Relaxed structures: amorphous Zn35Ga32Al22Sn11 oxide

A learned potential made each cell by melting and quenching, and DFT then relaxed it at 0 K.

A cell of the glass, with its volume free (Al9Ga13O58Sn5Zn15), relaxed in r2SCAN+rVV10:
100
Lattice="10.6026 0 0 0 10.6026 0 0 0 10.6026" pbc="T T T"
O 2.717 2.792 0.035
O 1.633 5.768 0.503
O 3.733 7.999 0.648
O 7.377 3.956 0.694
O 4.417 5.142 0.659
O 9.208 0.405 0.915
O 6.571 6.658 1.296
Ga 1.934 7.72 1.25
Al 7.567 10.238 1.318
Zn 4.948 0.651 1.42
O 9.898 6.241 1.495
O 6.792 1.278 1.607
Al 8.334 7.081 1.615
Zn 2.209 2.345 1.869
Ga 5.129 7.829 1.915
O 1.303 9.455 1.939
O 8.443 8.823 2.06
O 5.919 9.533 2.065
Ga 7.265 2.92 2.23
Ga 10.366 10.506 2.228
Zn 4.289 4.698 2.493
Zn 0.732 5.417 2.507
O 3.521 1.013 2.591
O 0.668 1.494 2.747
O 2.581 3.998 2.807
O 1.946 6.943 2.997
Ga 2.574 10.143 3.105
O 4.838 6.477 3.248
O 5.913 3.805 3.289
O 8.2 6.815 3.445
O 3.851 8.864 3.507
O 8.431 3.075 3.64
Zn 6.693 5.704 3.67
Zn 5.404 10.078 3.908
O 9.442 10.208 3.872
Al 8.527 8.541 3.958
O 0.317 4.389 4.125
O 6.436 1.094 4.478
Zn 8.453 1.14 4.549
Sn 3.354 7.088 4.529
Ga 0.758 1.396 4.614
Ga 2.068 4.036 4.577
O 1.649 10.387 4.681
Ga 6.172 2.89 4.931
O 6.955 8.873 4.861
Al 9.473 3.797 4.969
O 2.229 2.342 5.308
Zn 0.788 8.877 5.396
O 3.011 5.29 5.458
O 9.619 8.106 5.461
O 10.011 2.166 5.56
O 6.396 5.621 5.574
O 4.289 0.057 5.851
Ga 6.418 7.417 5.955
O 2.113 7.68 6.04
O 4.649 7.726 6.018
Al 3.527 1.59 6.193
O 4.799 2.871 6.164
O 7.582 3.156 6.171
O 9.329 5.15 6.158
Zn 6.288 10.372 6.196
O 8.129 0.389 6.472
Al 9.52 6.802 6.676
Zn 3.524 9.12 6.762
Zn 9.519 9.84 6.936
Zn 7.482 4.975 6.983
Zn 2.199 5.879 7.182
O 0.781 9.794 7.222
O 7.838 7.286 7.279
Ga 7.959 1.896 7.466
Al 4.936 2.876 7.943
O 6.033 9.474 7.914
O 3.499 1.774 7.984
O 0.126 6.921 8.025
O 1.839 4.202 8.239
O 6.279 1.777 8.377
Ga 1.196 8.595 8.526
O 3.065 9.044 8.635
Zn 0.55 2.923 8.825
O 9.146 9.435 8.77
O 9.097 2.159 8.873
O 7.436 4.745 8.855
O 3.075 6.44 8.851
O 4.805 4.245 8.953
Sn 7.474 8.355 9.029
Ga 5.724 0.174 9.197
O 1.063 1.099 9.428
O 5.706 7.236 9.355
Al 3.985 7.776 9.476
Al 2.792 1.347 9.57
Zn 9.935 0.307 9.741
Ga 8.519 3.644 9.874
O 10.179 4.353 9.883
Sn 2.943 4.692 9.899
Sn 10.433 6.333 10.127
O 4.246 0.521 10.215
O 8.477 7.075 10.249
Sn 6.116 5.408 10.254
O 0.824 8.138 10.297
O 6.919 9.877 10.3

A cell of the glass, with its volume free (Al10Ga14O59Sn4Zn15), relaxed in r2SCAN+rVV10:
102
Lattice="10.5711 0 0 0 10.5711 0 0 0 10.5711" pbc="T T T"
O 9.964 1.434 0.235
Ga 3.611 4.664 0.331
Ga 6.599 7.097 0.422
O 9.371 6.174 0.518
O 10.39 9.212 0.543
Ga 0.415 5.133 0.639
O 2.966 2.94 0.716
O 7.561 3.16 0.838
Zn 1.221 2.107 0.904
O 7.787 8.5 0.93
O 5.287 4.196 0.963
Al 2.403 7.321 0.957
O 6.523 0.478 1.294
Ga 9.711 7.696 1.446
Zn 4.258 10.164 1.477
Ga 10.142 0.214 1.568
O 3.681 6.285 1.655
O 0.913 6.841 1.841
O 0.345 3.763 1.852
Zn 6.416 2.223 2.089
O 6.215 6.658 2.176
O 2.915 8.677 2.21
Al 7.181 9.661 2.266
O 0.922 0.865 2.583
Zn 5.511 4.848 2.695
O 5.473 9.188 2.75
O 8.792 10.409 2.703
O 3.568 0.704 2.827
Zn 3.384 2.572 2.765
O 9.331 7.541 3.228
Sn 4.368 7.458 3.251
O 5.31 3.036 3.429
Ga 2.092 10.176 3.377
Zn 7.49 7.038 3.523
Ga 0.571 3.793 3.677
Ga 0.918 7.121 3.745
O 2.376 3.701 3.937
O 0.596 8.963 3.866
Zn 8.638 1.345 3.997
O 7.491 8.964 4.101
O 6.774 1.129 4.248
O 0.154 5.512 4.427
O 4.998 5.745 4.351
O 2.677 6.952 4.448
Al 9.389 9.033 4.405
O 10.006 2.59 4.557
O 7.652 5.635 4.758
Sn 5.882 10.002 4.976
Al 5.674 2.422 5.083
Zn 3.187 4.942 5.2
O 4.812 8.31 5.178
O 2.705 10.028 5.154
O 9.487 10.55 5.399
Ga 9.302 5.921 5.52
Al 6.168 5.052 5.619
O 4.761 1.025 5.771
Al 10.444 1.401 5.838
O 7.086 3.339 5.813
O 4.788 3.825 6.026
O 9.245 7.794 5.953
Sn 2.963 8.276 6.135
O 1.536 1.49 6.201
Al 3.126 0.652 6.534
O 1.176 7.72 6.598
O 6.831 9.7 6.721
O 2.173 4.849 6.881
Zn 7.298 7.857 6.897
O 6.299 6.172 7.012
Ga 8.331 3.328 7.136
O 9.143 5.003 7.125
O 9.404 1.864 7.198
Zn 1.914 3.091 7.154
Zn 8.32 0.219 7.299
Al 10.296 8.014 7.543
O 3.354 9.75 7.575
O 3.636 7.195 7.833
O 3.281 1.905 7.918
Zn 4.72 3.168 7.855
Zn 1.883 6.127 8.246
Ga 5.176 6.279 8.45
O 10.469 9.541 8.449
O 8.443 7.698 8.489
O 0.131 6.707 8.7
O 7.738 3.449 8.882
Sn 8.975 5.749 9.086
Ga 3.898 8.823 9.108
O 7.788 0.228 9.186
O 4.64 4.67 9.151
O 5.504 2.272 9.569
Zn 8.732 9.236 9.699
Zn 3.448 1.506 9.84
O 10.158 4.144 9.756
O 5.305 7.654 9.751
Al 1.051 9.672 9.795
O 7.03 5.654 9.879
Ga 6.248 0.639 10.011
O 2.313 8.4 10.075
O 4.597 10.284 10.117
Al 6.366 3.855 10.154
O 1.836 0.546 10.292
Ga 8.953 2.804 10.274
O 2.079 5.672 10.382

A cell of the glass, with its volume free (Al9Ga13O57Sn5Zn14), relaxed in r2SCAN+rVV10:
98
Lattice="10.5057 0 0 0 10.5057 0 0 0 10.5057" pbc="T T T"
O 8.114 1.564 0.116
Ga 3.655 0.268 0.173
O 2.47 1.652 0.156
O 4.419 3.423 0.298
Zn 8.287 3.334 0.769
O 0.294 8.461 0.805
O 1.934 4.488 0.934
Zn 6.532 7.931 0.957
Al 2.911 3.035 1.18
Ga 5.542 4.569 1.274
O 8.146 7.069 1.335
Zn 1.607 6.693 1.544
O 6.692 9.828 1.466
O 10.367 5.741 1.693
O 4.832 7.581 1.816
O 7.142 4.27 2.042
O 3.529 10.321 1.978
Al 0.602 4.149 2.131
O 9.564 3.193 2.306
Ga 0.049 9.391 2.327
O 1.448 2.482 2.417
O 9.208 0.221 2.577
Al 3.759 8.672 2.639
O 4.432 5.026 2.721
Al 7.482 0.065 2.819
O 3.759 2.551 2.759
Ga 9.038 6.48 2.795
Al 2.57 1.073 2.983
O 2.253 7.817 2.964
O 1.087 0.142 3.145
Ga 10.347 1.653 3.132
O 6.754 1.584 3.16
Zn 7.803 3.296 3.564
Zn 5.094 6.559 3.629
O 9.934 8.062 3.58
O 1.392 4.847 3.659
Zn 5.132 1.651 4.015
Sn 3.344 4.18 4.189
O 9.088 5.311 4.317
O 4.55 8.759 4.251
O 7.48 9.61 4.323
O 6.82 6.992 4.381
O 3.312 0.881 4.586
Zn 1.326 7.465 4.612
O 10.211 2.508 4.834
Ga 9.08 8.946 5.032
Ga 6.161 8.603 5.135
O 3.856 5.85 5.199
O 7.541 2.927 5.443
Sn 0.312 4.394 5.37
O 4.703 3.02 5.475
O 1.416 9.172 5.476
Ga 7.91 6.061 5.599
Zn 3.279 9.396 5.596
O 2.157 3.477 5.736
Zn 8.879 1.69 6.075
O 9.043 7.45 6.149
O 9.543 10.372 6.063
O 1.173 6.254 6.204
Sn 3.136 1.79 6.426
Ga 6.231 3.618 6.479
O 4.29 0.158 6.788
O 6.719 5.396 6.765
Ga 3.065 6.245 6.841
Al 0.608 9.982 6.772
O 6.245 8.794 6.922
O 9.754 4.829 7.064
O 3.467 7.998 7.22
O 1.476 0.934 7.253
Al 10.09 6.809 7.565
O 9.072 2.129 7.943
O 0.278 8.604 7.865
Sn 4.679 9.331 8.207
O 3.232 2.371 8.325
O 6.031 3.409 8.281
Zn 7.483 8.308 8.333
O 3.382 5.221 8.387
Al 9.693 3.683 8.456
O 8.51 6.791 8.605
Zn 7.091 5.261 8.796
Al 1.597 1.689 9.013
O 0.786 3.296 9.044
Ga 4.375 3.684 8.956
O 0.473 6.459 9.133
O 7.956 9.974 9.119
Ga 9.204 0.817 9.26
O 2.926 9.663 9.375
O 0.434 0.357 9.53
Zn 1.729 5.034 9.521
O 5.702 8.21 9.527
Sn 1.269 8.491 9.588
O 5.172 0.424 9.661
O 8.725 4.417 9.729
Zn 4.392 6.872 10.21
O 5.83 5.62 10.285
Ga 6.841 0.251 10.392
Zn 9.293 6.303 10.408
O 2.575 7.176 10.447

A cell of the glass, with its volume free (Al9Ga13O58Sn5Zn15), relaxed in r2SCAN+rVV10:
100
Lattice="10.4608 0 0 0 10.4608 0 0 0 10.4608" pbc="T T T"
Sn 0.33 9.953 0.001
O 6.599 0.415 0.128
O 7.668 3.042 0.129
O 3.689 9.604 0.095
Zn 3.391 1.133 0.249
Zn 1.369 2.928 0.443
O 0.906 5.794 0.523
O 6.111 7.249 0.549
Ga 2.73 5.432 0.645
Zn 5.766 9.301 0.721
Ga 8.888 1.695 0.784
O 1.521 0.942 0.917
O 9.418 7.354 0.86
O 1.311 8.436 0.9
Sn 6.139 2.241 1.185
Ga 7.754 6.659 1.152
O 10.136 3.046 1.321
O 9.39 10.292 1.4
O 2.786 3.806 1.565
Al 2.987 8.764 1.578
O 3.158 6.908 1.701
Al 0.418 7.102 1.877
O 4.478 1.399 2.035
O 7.919 5.169 2.193
Zn 4.987 6.946 2.233
O 7.751 1.733 2.345
O 4.771 8.98 2.394
Ga 9.551 4.292 2.537
O 5.571 3.678 2.591
O 7.557 8.041 2.651
Al 8.901 9.222 2.726
Zn 1.399 0.969 2.855
Al 3.825 3.25 2.915
O 0.375 5.587 2.969
O 2.456 9.771 3.016
O 10.267 8.201 3.172
Sn 4.263 0.131 3.63
Ga 6.937 4.591 3.748
O 10.431 1.554 3.907
Al 8.65 1.67 3.898
O 5.617 6.277 3.877
O 3.084 1.967 3.983
O 8.665 3.566 4.039
O 8.413 10.262 4.043
O 3.397 4.649 4.099
Al 6.939 7.442 4.192
Ga 1.613 5.244 4.32
O 7.986 6.159 4.823
O 5.682 0.765 4.973
Zn 10.152 7.625 4.965
O 1.638 6.903 5.085
Al 4.582 5.245 5.347
O 3.908 9.409 5.265
O 0.911 3.976 5.408
O 6.02 4.216 5.362
Ga 2.334 8.563 5.425
O 6.702 8.693 5.368
Al 7.276 10.405 5.406
Zn 0.534 0.723 5.498
O 8.001 1.674 5.594
Zn 2.553 2.968 5.729
O 0.64 9.31 5.771
Zn 9.598 3.5 5.934
Zn 6.375 2.598 6.298
O 4.415 6.682 6.345
Zn 4.152 0.57 6.514
O 2.28 1.169 6.468
Ga 7.979 6.05 6.657
O 9.324 7.421 6.705
Zn 5.277 8.368 6.666
O 3.467 4.428 6.804
O 10.311 1.782 7.108
O 7.911 10.163 7.204
O 8.554 4.457 7.312
O 2.583 8.28 7.329
O 4.794 2.157 7.417
Zn 0.638 8.453 7.569
Sn 2.963 6.221 7.777
O 6.916 7.246 7.788
Ga 8.275 8.506 7.808
Ga 8.76 1.223 7.91
O 4.799 9.836 7.999
Ga 1.426 1.369 8.099
O 7.295 2.242 8.145
O 0.947 6.4 8.124
Ga 4.205 3.512 8.615
O 5.817 4.64 8.697
Al 3.399 9.06 8.838
Zn 5.811 1.003 8.851
O 1.634 10.066 8.854
Ga 7.534 3.989 8.953
O 3.969 7.383 9.142
O 9.733 8.552 9.062
O 2.272 2.499 9.213
Zn 5.694 6.475 9.237
O 3.219 4.953 9.407
O 9.665 1.028 9.586
Sn 10.096 6.443 9.588
O 8.31 5.622 9.757
O 4.785 2.382 10.094

A cell of the glass, with its volume free (Al10Ga14O59Sn4Zn15), relaxed in r2SCAN+rVV10:
102
Lattice="10.722 0 0 0 10.722 0 0 0 10.722" pbc="T T T"
O 1.007 3.909 0.07
Ga 2.892 3.761 0.237
O 2.772 1.887 0.393
O 5.362 3.105 0.358
O 6.23 5.732 0.499
Zn 6.353 1.517 0.556
O 1.582 7.521 0.703
Al 5.818 7.372 0.875
O 8.155 0.919 1.069
Zn 8.151 4.685 1.135
Al 10.613 6.823 1.067
O 4.925 0.219 1.173
O 7.255 8.317 1.288
O 1.502 10.3 1.391
Ga 5.393 4.515 1.579
O 3.558 4.68 1.713
Zn 2.847 6.475 1.712
O 9.107 6.169 1.846
O 9.986 8.482 1.764
Ga 0.478 3.804 1.85
O 9.513 3.213 1.987
O 0.827 5.613 2.217
O 4.619 7.364 2.177
Sn 2.851 1.048 2.257
Al 8.913 1.655 2.465
Al 0.204 9.743 2.471
O 6.855 4.218 2.617
Ga 8.393 7.684 2.575
O 1.681 2.742 2.784
Zn 5.5 10.537 2.993
O 10.075 0.478 3.053
O 4.561 1.687 3.222
O 3.77 9.692 3.551
Al 3.919 7.927 3.673
O 7.923 2.008 3.873
O 2.519 6.894 3.868
Al 1.112 5.87 3.963
O 6.9 9.845 4.02
Al 7.533 3.713 4.131
O 0.633 9.294 4.097
O 1.985 0.862 4.234
O 7.924 7.433 4.342
Al 1.7 2.711 4.636
O 10.501 6.719 4.734
Ga 0.2 0.372 4.762
O 1.09 4.365 4.807
Ga 4.805 2.362 4.94
O 8.775 4.661 4.902
Zn 7.468 0.604 5.111
O 4.871 7.625 5.126
O 6.095 3.702 5.204
Ga 6.545 8.424 5.185
Zn 3.159 10.328 5.266
Al 8.82 6.375 5.496
O 0.16 2.076 5.634
O 3.185 2.827 5.604
Sn 0.414 8.288 5.828
O 5.601 0.952 5.869
Zn 10.285 4.007 5.989
O 2.324 8.609 6.185
O 10.394 10.175 6.348
Ga 5.915 5.004 6.522
Ga 3.436 7.045 6.546
O 7.391 6.131 6.605
O 4.156 5.366 6.706
O 8.167 0.856 6.92
O 9.581 7.583 6.909
O 6.868 8.998 6.887
O 2.923 0.141 7.068
Zn 10.108 1.244 7.331
O 1.728 6.317 7.265
Zn 3.049 1.981 7.397
Zn 8.709 9.342 7.505
O 9.832 4.801 7.707
Sn 6.315 1.042 7.785
Zn 2.543 4.657 7.828
O 4.12 8.202 7.851
Al 2.731 9.382 7.978
O 4.782 2.246 8.247
O 1.584 2.961 8.199
O 6.488 4.402 8.21
Ga 5.887 8.355 8.446
Zn 0.386 6.956 8.517
Sn 8.127 5.565 8.594
O 1.186 8.791 8.754
O 5.789 10.218 8.918
O 7.325 7.32 9.104
O 10.273 1.606 9.266
Ga 5.254 3.682 9.332
Zn 10.39 3.743 9.317
O 7.231 1.719 9.443
O 8.919 9.816 9.381
O 3.63 4.567 9.491
O 2.982 10.158 9.693
Zn 1.447 1.726 9.752
Ga 8.732 0.796 9.999
O 8.655 4.322 10.057
O 9.995 6.874 10.078
O 5.044 8.213 10.298
Zn 8.514 8.252 10.417
Ga 4.67 9.997 10.376
Ga 1.688 9.111 10.538

A cell of the glass, with its volume free (Al9Ga13O57Sn5Zn14), relaxed in r2SCAN+rVV10:
98
Lattice="10.4782 0 0 0 10.4782 0 0 0 10.4782" pbc="T T T"
O 6.513 4.271 0.087
Zn 6.618 8.827 0.215
Sn 9.379 7.942 0.309
O 2.51 8.048 0.535
O 3.089 0.594 0.578
O 1.845 4.91 0.646
Zn 10.442 4.595 0.996
Sn 5.656 5.96 0.994
O 10.307 9.659 1.043
Ga 4.24 2.875 1.115
O 5.09 7.893 1.081
Zn 1.754 9.744 1.126
O 5.725 1.776 1.27
Ga 1.793 6.632 1.385
O 10.411 6.654 1.381
O 7.944 8.706 1.745
O 8.781 4.072 1.796
O 4.37 4.648 1.805
O 0.66 2.366 2.011
Zn 4.273 0.08 2.175
O 8.245 1.203 2.396
O 6.769 6.061 2.623
Ga 9.479 2.519 2.671
O 3.275 2.557 2.711
Al 6.593 1.608 2.813
Zn 9.226 9.987 2.756
O 2.319 6.226 3.095
O 2.523 10.216 3.062
Ga 1.721 1.537 3.286
Ga 7.491 7.758 3.273
O 5.688 0.281 3.484
Sn 3.175 4.434 3.491
Sn 7.979 4.777 3.584
O 6.558 3.106 3.733
O 0.162 0.341 3.928
O 8.8 6.619 4.067
O 0.59 7.98 4.181
O 9.345 3.44 4.295
O 6.098 7.985 4.475
O 8.549 9.216 4.528
Ga 1.466 9.533 4.46
Al 1.482 6.506 4.772
O 4.482 4.46 4.932
O 1.665 4.659 4.934
O 1.894 1.975 5.084
Zn 6.212 9.845 5.123
Al 9.528 7.791 5.324
Al 5.729 3.241 5.358
O 7.046 5.164 5.419
Zn 9.608 0.273 5.591
Zn 0.344 3.13 5.577
O 2.964 6.88 5.661
Ga 6.547 6.913 5.866
Zn 3.15 0.89 6.125
O 4.748 2.035 6.212
O 0.26 6.669 6.158
O 2.095 9.585 6.202
O 7.135 2.91 6.443
Zn 3.202 5.036 6.414
O 4.682 9.708 6.399
O 8.171 7.408 6.662
Ga 3.685 8.171 6.699
O 9.748 1.706 6.791
Al 7.924 4.394 6.754
O 10.018 9.19 6.81
O 9.655 4.32 7.034
O 5.233 6.958 7.135
O 7.15 10.182 7.056
Zn 7.831 1.514 7.548
O 4.557 4.237 7.652
Ga 8.376 8.927 7.704
Ga 1.155 9.049 7.911
Al 4.598 2.499 8.011
Sn 0.123 5.869 7.953
Ga 5.363 10.395 8.011
O 1.944 5.092 8.054
O 7.156 5.187 8.136
O 3.483 1.043 8.156
Al 5.409 5.614 8.265
Zn 10.131 2.744 8.429
O 2.863 8.238 8.384
O 6 1.599 8.674
O 0.001 7.606 8.962
O 1.026 10.422 9.157
O 1.31 2.572 9.36
O 5.225 9.204 9.388
Al 2.352 1.119 9.509
O 8.66 1.873 9.49
O 8.373 9.298 9.529
Ga 2.34 4.113 9.557
O 9.772 4.784 9.568
O 4.607 6.265 9.686
O 3.842 3.046 9.809
Ga 7.983 5.077 9.827
Al 3.953 8.004 9.923
Zn 9.741 0.376 10.009
Zn 6.93 2.276 10.292
O 7.682 6.793 10.422
